Relaxed structures: amorphous In47Ga25Sn20Al8 oxide

A learned potential made each cell by melting and quenching, and DFT then relaxed it at 0 K.

A cell of the glass, with its volume free (Al3Ga9In18O61Sn8), relaxed in r2SCAN+rVV10:
99
Lattice="10.8214 0 0 0 10.8214 0 0 0 10.8214" pbc="T T T"
In 8.976 7.731 0.048
In 10.549 1.778 0.15
O 0.112 6.324 0.094
In 2.942 10.704 0.148
In 7.191 0.062 0.233
O 0.929 3.523 0.435
Al 2.715 3.746 0.485
O 6.566 3.997 0.544
Ga 1.098 7.863 0.538
O 5.327 7.194 0.671
O 3.945 2.45 0.865
O 10.484 8.96 0.923
Sn 6.806 5.857 1.275
In 10.174 4.766 1.57
O 8.719 6.333 1.72
In 3.649 6.398 1.695
O 7.881 9.378 1.77
O 6.626 0.99 2.067
O 10.069 0.988 2.099
In 5.572 2.794 2.142
O 2.665 4.566 2.071
O 2.038 7.73 2.118
Ga 9.645 9.991 2.206
O 2.512 10.67 2.166
O 5.511 4.812 2.608
O 8.788 3.839 2.937
Al 6.721 8.705 2.951
O 6.559 7.006 3.071
O 5.193 9.642 3.082
O 0.52 3.042 3.183
O 0.223 5.712 3.304
In 1.794 1.403 3.412
Ga 9.601 2.29 3.62
Ga 3.423 9.735 3.557
Sn 1.889 4.545 3.838
O 10.081 9.166 3.79
O 3.607 6.224 3.874
In 0.657 7.693 3.873
Sn 6.475 0.454 4.121
O 5.604 2.225 4.243
O 2.931 2.951 4.286
O 8.434 1.019 4.375
Sn 5.578 5.751 4.375
In 9.231 5.211 4.534
O 7.392 9.339 4.468
O 3.227 0.35 4.758
O 0.472 0.612 4.836
O 2.29 8.754 4.761
O 7.336 5.322 5.323
O 9.772 3.34 5.448
O 5.219 7.509 5.485
In 9.513 10.383 5.454
O 1.796 5.459 5.576
O 10.268 6.771 5.66
In 4.168 2.475 5.82
In 3.24 7.07 5.845
O 4.774 4.641 5.936
O 5.706 10.626 5.929
Sn 1.802 10.649 6.175
Sn 6.508 8.791 6.312
O 2.266 1.664 6.921
Al 0.794 5.978 6.916
O 8.458 9.128 6.871
In 6.407 4.943 7.248
O 1.627 7.575 7.16
O 0.119 10.116 7.16
O 8.798 0.858 7.28
Sn 9.364 2.742 7.254
O 7.009 6.973 7.511
In 9.083 7.138 7.451
O 3.11 9.874 7.533
O 4.965 1.79 7.589
O 10.13 5.363 7.773
Ga 4.781 10.793 7.828
O 7.879 3.723 8.15
O 5.679 9.219 8.075
O 1.814 5.168 8.19
O 4.061 7.033 8.395
Ga 2.669 8.313 8.491
Ga 1.766 2.016 8.61
O 0.02 2.721 8.585
Sn 9.331 10.107 8.559
O 5.2 4.457 8.849
Ga 3.518 5.252 8.917
O 9.967 8.226 9.014
In 5.99 7.65 9.426
O 2.899 3.168 9.481
In 0.277 4.713 9.537
In 4.892 2.416 9.629
O 4.587 0.211 9.821
O 7.601 9.199 9.861
O 1.379 0.822 10.005
O 6.857 1.794 9.957
Ga 7.68 3.45 10.022
O 9.236 0.392 10.219
O 7.507 6.346 10.166
O 2.319 8.725 10.247
O 9.369 3.658 10.68
O 3.12 5.416 10.699

A cell of the glass, with its volume free (Al3Ga10In17O59Sn7), relaxed in r2SCAN+rVV10:
96
Lattice="10.6266 0 0 0 10.6266 0 0 0 10.6266" pbc="T T T"
O 2.271 9.361 0.03
O 7.297 0.585 0.214
O 5.38 2.81 0.238
In 7.138 3.867 0.214
O 2.18 2.027 0.29
O 3.702 4.937 0.33
O 9.775 2.272 0.582
Sn 10.371 6.051 0.551
O 5.079 7.832 0.559
O 0.929 4.513 0.821
In 0.363 9.641 0.887
Al 6.755 7.066 1
In 5.521 0.832 1.217
O 8.59 5.438 1.199
Ga 3.629 8.838 1.425
O 0.238 7.617 1.597
O 3.756 0.021 1.769
In 8.506 1.148 1.884
O 9.152 9.793 1.898
In 4.482 4.02 2.045
O 2.972 7.253 2.036
O 7.395 2.972 2.051
O 6.126 5.545 2.113
In 0.35 2.875 2.175
O 1.265 0.243 2.381
O 6.927 7.861 2.591
Al 2.845 1.128 2.887
O 4.585 2.096 2.864
Sn 7.813 4.715 3.028
Ga 1.483 7.299 3.025
O 6.837 0.317 3.079
O 2.112 2.795 3.155
Ga 7.861 9.279 3.205
In 4.991 6.93 3.53
O 4.41 8.866 3.465
O 9.833 1.456 3.555
O 9.6 3.943 3.61
O 3.854 5.205 3.565
O 0.84 5.734 3.665
In 0.339 10.34 4.185
In 6.066 1.938 4.369
O 6.509 3.96 4.388
O 8.346 6.142 4.402
O 1.372 8.459 4.462
O 2.832 0.455 4.587
In 2.271 4.438 4.563
O 9.107 9.284 4.586
Ga 10.058 5.364 4.841
Ga 4.297 9.877 4.967
In 9.664 2.437 5.445
O 6.228 9.202 5.6
O 5.212 6.47 5.67
O 7.638 1.594 5.809
O 3.415 3.412 5.936
O 0.571 4.049 5.862
In 7.003 5.345 5.908
O 4.977 0.838 5.954
O 0.477 0.924 5.982
Al 1.946 8.054 6.127
O 2.188 6.281 6.31
In 9.134 8.172 6.29
O 8.642 4.022 6.436
O 3.57 8.805 6.384
In 2.742 1.535 6.476
O 10.073 6.357 6.451
Sn 6.771 0.1 6.876
O 0.559 8.843 6.986
Sn 5.414 7.976 7.06
O 7.454 7.085 7.193
In 4.047 4.904 7.286
O 6.123 4.303 7.524
O 8.621 9.856 7.477
Ga 7.569 3.017 7.553
Sn 0.754 5.321 7.573
Sn 10.622 0.014 7.813
O 9.405 1.691 8.006
O 1.924 0.634 8.246
O 6.579 1.629 8.272
O 4.588 6.705 8.35
O 6.146 9.409 8.318
O 3.633 3.047 8.533
O 0.654 3.576 8.734
O 2.373 5.428 8.756
In 8.02 6.178 8.948
Ga 5.027 2.058 9.163
O 8.336 3.909 9.182
O 10.144 6.198 9.195
Ga 9.833 2.72 9.443
In 7.938 9.67 9.657
O 10.074 10.085 9.699
O 4.498 0.456 9.828
Ga 2.686 0.433 10.001
Sn 2.303 3.792 9.975
Ga 4.541 6.372 10.146
O 6.39 5.755 10.232
O 7.983 7.753 10.436

A cell of the glass, with its volume free (Al3Ga9In18O61Sn8), relaxed in r2SCAN+rVV10:
99
Lattice="10.8897 0 0 0 10.8897 0 0 0 10.8897" pbc="T T T"
In 1.295 0.606 0.075
Ga 4.485 10.828 0.144
In 3.484 3.396 0.3
O 7.255 0.312 0.549
O 2.071 5.005 0.459
O 8.981 3.015 0.576
O 10.493 6.723 0.605
O 9.566 9.83 0.59
In 7.146 3.717 0.986
O 4.12 1.467 1.078
In 9.201 1.044 1.296
O 4.649 6.751 1.331
O 4.964 9.427 1.258
O 1.407 9.74 1.318
Sn 10.561 8.485 1.709
O 0.491 1.422 2.034
In 0.713 5.52 1.999
In 3.074 8.141 1.956
In 7.177 9.54 1.958
O 7.031 5.45 2.125
O 4.224 3.921 2.193
O 8.592 7.967 2.338
O 1.2 7.413 2.587
Ga 4.605 2.137 2.741
O 6.497 2.702 2.73
Sn 5.116 5.589 2.866
O 8.268 0.281 3.061
O 9.808 5.292 3.264
In 1.532 10.632 3.261
Ga 1.128 2.497 3.42
O 10.596 9.583 3.414
O 1.517 4.282 3.494
O 2.825 1.742 3.609
Sn 8.229 6.461 3.562
O 3.181 9.434 3.553
O 3.534 6.36 3.785
Ga 7.087 1.359 3.9
O 6.283 9.18 3.876
O 5.242 0.864 4.056
O 6.376 6.177 4.47
Ga 4.626 9.91 4.514
O 10.701 2.465 4.741
O 4.536 3.923 4.907
In 10.27 4.392 5.144
Sn 2.721 5.074 5.076
O 8.758 8.039 5.11
O 1.037 0.284 5.19
Ga 10.133 9.392 5.154
In 6.583 4.187 5.417
O 7.357 2.291 5.456
In 3.753 2.028 5.583
O 0.83 5.784 5.565
O 8.461 5.163 5.68
Sn 6.999 8.774 5.749
O 3.593 10.877 5.901
O 4.965 8.638 6.052
O 9.54 10.852 6.108
Al 10.786 1.319 6.172
O 0.775 8.827 6.162
O 2.249 3.408 6.263
O 6.602 10.583 6.512
O 3.055 6.296 6.709
Ga 1.898 10.336 6.667
Sn 1.106 7.099 7.032
In 8.018 1.066 7.157
O 9.738 2.342 7.253
In 4.965 6.878 7.266
O 6.98 7.56 7.342
O 6.08 4.881 7.365
O 1.282 1.15 7.485
O 4.544 1.896 7.602
In 8.214 5.967 7.639
In 4.742 10.463 7.61
O 10.121 6.837 7.762
O 2.93 9.234 7.844
Sn 1.928 2.956 8.261
O 7.321 2.411 8.644
Sn 5.546 3.347 8.597
O 0.389 4.129 8.762
O 8.334 10.362 8.77
O 3.551 4.15 8.904
O 1.569 7.076 8.972
In 9.423 2.973 9.285
O 4.997 6.789 9.335
O 0.609 9.563 9.315
O 8.692 4.993 9.386
Al 2.254 9.037 9.492
O 5.533 10.509 9.479
In 10.608 5.966 9.625
Ga 9.911 10.241 9.641
In 3.131 6.069 9.917
Al 7.151 10.132 10.037
O 2.077 2.319 10.146
O 2.947 10.613 10.07
O 10.278 1.133 10.164
O 5.55 3.704 10.559
O 3.164 8.072 10.689
O 7.025 8.52 10.768
Ga 5.295 7.892 10.856

A cell of the glass, with its volume free (Al3Ga10In19O64Sn8), relaxed in r2SCAN+rVV10:
104
Lattice="10.9649 0 0 0 10.9649 0 0 0 10.9649" pbc="T T T"
O 1.118 4.975 0.13
Ga 6.428 8.422 0.081
O 8.09 4.589 0.184
O 8.05 7.546 0.338
In 10.127 4.413 0.368
In 3.033 9.376 0.36
O 1.295 1.957 0.574
O 6.771 10.251 0.573
O 2.23 7.351 0.651
O 5.276 1.77 0.825
Sn 6.915 3.024 0.842
O 1.007 9.817 0.751
O 3.694 4.371 0.99
In 4.044 6.391 1.167
O 4.803 8.584 1.157
Sn 1.824 3.732 1.555
In 0.213 7.916 1.622
O 10.058 6.088 1.735
Sn 8.541 10.689 1.692
In 7.842 6.022 1.869
O 8.096 1.827 2.069
In 1.28 0.448 2.151
Al 4.291 1.275 2.204
O 9.519 8.939 2.234
O 3.355 10.743 2.237
O 10.671 3.539 2.309
O 6.501 4.347 2.298
O 10.238 0.582 2.5
O 2.84 2.302 2.604
O 6.772 7.599 2.723
Al 5.218 8.314 2.885
O 4.023 7.042 3.142
O 1.811 4.875 3.408
O 7.674 10.248 3.463
O 5.361 1.412 3.569
Sn 9.713 2.103 3.612
In 10.714 5.474 3.703
O 0.804 7.426 3.78
O 8.663 6.168 3.941
In 8.408 8.315 3.884
O 1.325 10.305 3.918
In 6.134 3.303 4.114
O 5.074 9.469 4.111
In 2.532 3.132 4.521
O 0.538 2.299 4.597
O 8.366 3.254 4.573
In 2.682 6.641 4.621
In 3.302 10.365 4.551
O 4.287 4.137 4.676
In 6.373 10.943 4.875
Ga 0.603 9.01 4.998
O 9.138 0.89 5.332
O 6.568 5.022 5.364
Ga 8.382 4.984 5.447
O 9.762 8.699 5.41
O 3.021 1.33 5.467
O 2.368 8.592 5.701
O 10.21 5.154 5.776
O 6.395 1.813 6.002
Ga 4.991 4.943 6.328
In 1.062 1.296 6.428
Ga 8.177 2.099 6.443
O 3.338 5.918 6.437
O 7.343 9.759 6.474
O 4.643 10.39 6.484
O 0.424 10.327 6.565
Sn 9.334 10.2 6.727
In 4.541 1.463 7.175
O 0.994 3.187 7.27
O 8.336 3.763 7.291
O 4.358 3.516 7.407
In 2.812 9.455 7.599
O 8.896 0.942 7.829
In 10.361 4.517 7.805
O 5.924 5.82 7.825
Ga 5.997 9.645 7.826
O 2.631 0.648 7.945
In 2.5 4.508 7.868
O 0.936 5.826 8.423
O 4.524 8.515 8.386
O 9.798 9.174 8.464
O 5.776 0.371 8.653
O 8.92 5.936 8.72
Ga 4.885 6.814 8.936
In 7.265 4.66 8.958
O 6.993 8.612 9.158
O 0.369 0.504 9.304
O 1.849 8.78 9.327
O 3.468 5.678 9.482
Sn 8.845 7.747 9.489
O 2.913 3.074 9.564
O 10.053 3.194 9.613
Sn 9.432 1.304 9.702
Sn 2.164 1.292 9.815
Ga 0.159 9.631 9.914
Ga 1.413 6.709 9.973
O 5.801 3.798 10.141
Al 4.104 4.126 10.243
O 7.548 1.763 10.315
O 10.716 7.714 10.43
O 3.682 0.147 10.456
Ga 5.922 0.577 10.452
O 5.58 6.68 10.679
O 9.448 10.597 10.813

A cell of the glass, with its volume free (Al3Ga10In19O64Sn8), relaxed in r2SCAN+rVV10:
104
Lattice="10.9354 0 0 0 10.9354 0 0 0 10.9354" pbc="T T T"
Sn 2.255 0.893 0.03
O 6.571 10.141 0.231
In 5.18 6.056 0.363
O 3.492 7.637 0.451
O 7.312 5.322 0.607
O 0.76 5.225 1.131
O 8.611 1.929 1.31
Sn 10.639 2.548 1.354
O 3.601 5.131 1.399
In 4.791 9.183 1.359
Ga 0.38 9.646 1.442
O 5.887 3.242 1.531
O 0.606 7.794 1.522
In 8.02 10.892 1.526
O 3.392 1.248 1.617
O 0.595 0.798 1.657
Sn 2.201 6.622 1.72
O 8.93 7.303 1.718
O 5.951 7.537 1.683
In 3.926 3.239 2.24
O 9.639 9.881 2.384
In 10.085 5.791 2.521
O 1.784 2.947 2.795
In 7.353 2.919 2.93
O 10.16 3.675 2.919
O 6.639 0.636 3.021
In 7.37 7.323 3.116
O 4.157 10.029 3.131
O 1.254 9.827 3.151
In 2.113 0.907 3.337
O 8.074 5.226 3.346
O 3.057 7.363 3.382
O 0.831 5.759 3.779
Al 5.087 0.388 3.893
O 4.225 1.946 4.042
Ga 10.481 9.38 4.135
O 8.725 1.94 4.203
Ga 1.682 4.17 4.161
Ga 2.769 9.089 4.235
O 3.528 4.466 4.306
O 7.393 9.089 4.439
Al 9.861 3.167 4.608
O 9.587 7.65 4.594
O 6.329 3.571 4.753
In 7.771 0.24 4.94
O 6.361 6.635 4.856
Ga 7.397 5.028 5.14
In 4.071 6.436 5.109
O 2.664 10.912 5.162
O 0.572 3.148 5.306
O 1.085 8.857 5.415
O 9.774 10.543 5.366
O 5.714 0.175 5.511
In 0.483 6.888 5.495
O 3.915 8.433 5.58
Sn 4.557 3.219 5.672
O 9.089 4.308 5.668
Sn 7.806 7.925 6.028
O 2.181 6.028 6.281
O 4.727 5.091 6.695
Ga 1.697 10.278 6.68
In 4.806 9.803 6.844
O 8.164 0.969 6.923
Al 1.131 2.65 6.923
O 2.859 2.91 6.862
O 0.67 0.963 7.05
O 7.617 6.027 6.967
O 10.312 6.61 7.171
O 6.263 8.313 7.296
O 5.449 2.535 7.369
Sn 9.843 10.869 7.404
O 8.76 8.999 7.54
In 9.254 4.865 7.667
O 3.035 10.029 7.934
O 0.345 9.537 7.953
Ga 6.955 1.742 8.055
O 0.008 3.465 8.127
Ga 2.526 6.256 8.051
In 5.759 6.311 8.091
O 5.96 10.763 8.438
O 8.176 3.288 8.631
O 3.949 7.288 8.569
In 4.005 3.415 8.69
Sn 10.407 7.904 8.687
O 2.447 4.74 9.1
In 7.232 9.265 9.15
O 1.297 7.213 9.215
O 9.561 0.657 9.274
Ga 9.799 2.435 9.302
O 5.438 4.721 9.614
O 9.714 6.029 9.581
In 2.752 8.773 9.645
O 3.719 1.687 9.789
O 6.643 7.328 9.834
O 6.573 1.742 9.912
Ga 5.217 0.495 10.053
In 0.652 4.705 10.086
O 9.118 8.618 10.119
O 1.031 2.48 10.631
In 7.144 3.508 10.683
O 3.944 10.242 10.706
O 9.757 3.634 10.76
Sn 8.341 6.846 10.839
O 1.322 10.036 10.757

A cell of the glass, with its volume free (Al4Ga10In18O62Sn7), relaxed in r2SCAN+rVV10:
101
Lattice="10.8041 0 0 0 10.8041 0 0 0 10.8041" pbc="T T T"
O 7.679 7.39 0.032
O 6.868 10.573 0.014
In 6.09 5.78 0.25
Ga 2.96 4.256 0.32
Ga 6.429 8.793 0.254
O 4.009 10.137 0.623
O 3.171 2.453 0.831
O 5.018 7.52 0.758
O 1.029 10.469 0.827
O 2.344 7.87 0.876
In 0.588 6.717 0.988
O 0.124 3.488 1.068
O 4.507 4.8 1.218
In 1.174 1.683 1.346
O 2 5.283 1.542
Ga 10.185 9.884 1.478
O 6.493 2.595 1.591
In 7.183 0.583 1.892
O 7.12 5.558 2.073
In 8.423 7.119 2.085
O 9.368 0.543 2.197
In 3.615 6.579 2.207
O 10.274 8.213 2.191
O 7.431 9.08 2.212
In 4.417 2.557 2.544
O 10.104 5.731 2.526
Sn 3.597 10.014 2.656
Al 10.57 3.98 2.801
O 5.239 0.506 2.947
O 2.572 0.898 2.893
O 4.642 8.296 3.103
O 8.896 3.35 3.204
Ga 7.239 4.161 3.247
O 0.273 2.214 3.295
Al 9.34 1.654 3.745
O 2.169 8.968 3.674
O 5.614 3.557 3.826
O 7.644 0.907 3.953
O 3.03 3.238 4.047
In 8.174 9.407 4.125
O 3.334 6.295 4.345
O 0.654 4.642 4.416
O 8.499 7.371 4.44
In 10.466 6.506 4.529
In 1.735 1.742 4.699
Ga 5.936 0.466 4.808
O 9.992 10.221 4.755
Ga 0.917 9.506 4.881
Sn 4.253 8.014 5.042
O 7.149 4.917 5.059
O 4.427 10.109 5.125
Sn 2.558 4.669 5.33
O 9.645 1.989 5.526
Ga 5.699 3.855 5.67
O 5.372 1.906 5.839
O 0.571 7.906 5.771
O 7.167 10.089 5.807
O 1.596 0.085 5.93
Ga 7.768 6.375 5.943
O 5.953 7.486 6.002
O 9.583 5.657 6.237
O 1.579 3.048 6.421
In 10.283 3.741 6.415
In 9.08 0.258 6.589
O 4.205 4.635 6.574
O 3.167 8.435 6.683
O 1.976 5.619 7.049
In 3.358 10.59 6.993
O 6.563 3.649 7.392
Sn 1.605 7.492 7.498
In 6.357 8.913 7.52
Sn 5.793 1.769 7.797
O 7.704 1.22 7.86
O 7.641 6.433 7.861
O 5.216 10.648 7.906
O 3.419 1.703 8.036
Al 3.587 5.327 8.237
O 8.296 9.209 8.176
O 10.32 0.377 8.261
Ga 1.733 2.726 8.369
O 10.755 3.474 8.434
Al 6.743 5.024 8.424
O 0.339 8.329 8.736
O 2.949 6.91 8.97
O 5.183 5.447 9.078
O 2.637 9.846 9.07
In 9.103 7.577 9.205
O 2.715 4.135 9.291
O 5.483 8.512 9.377
In 8.466 0.211 9.502
Sn 0.694 10.281 9.564
O 5.485 2.151 9.743
O 1.488 1.453 9.829
O 7.507 4.468 9.973
In 3.681 0.974 10.072
In 9.78 3.916 10.183
Sn 3.64 8.38 10.204
O 10.136 6.047 10.267
O 8.661 2.09 10.499
O 9.701 9.576 10.501
Ga 6.962 2.769 10.648
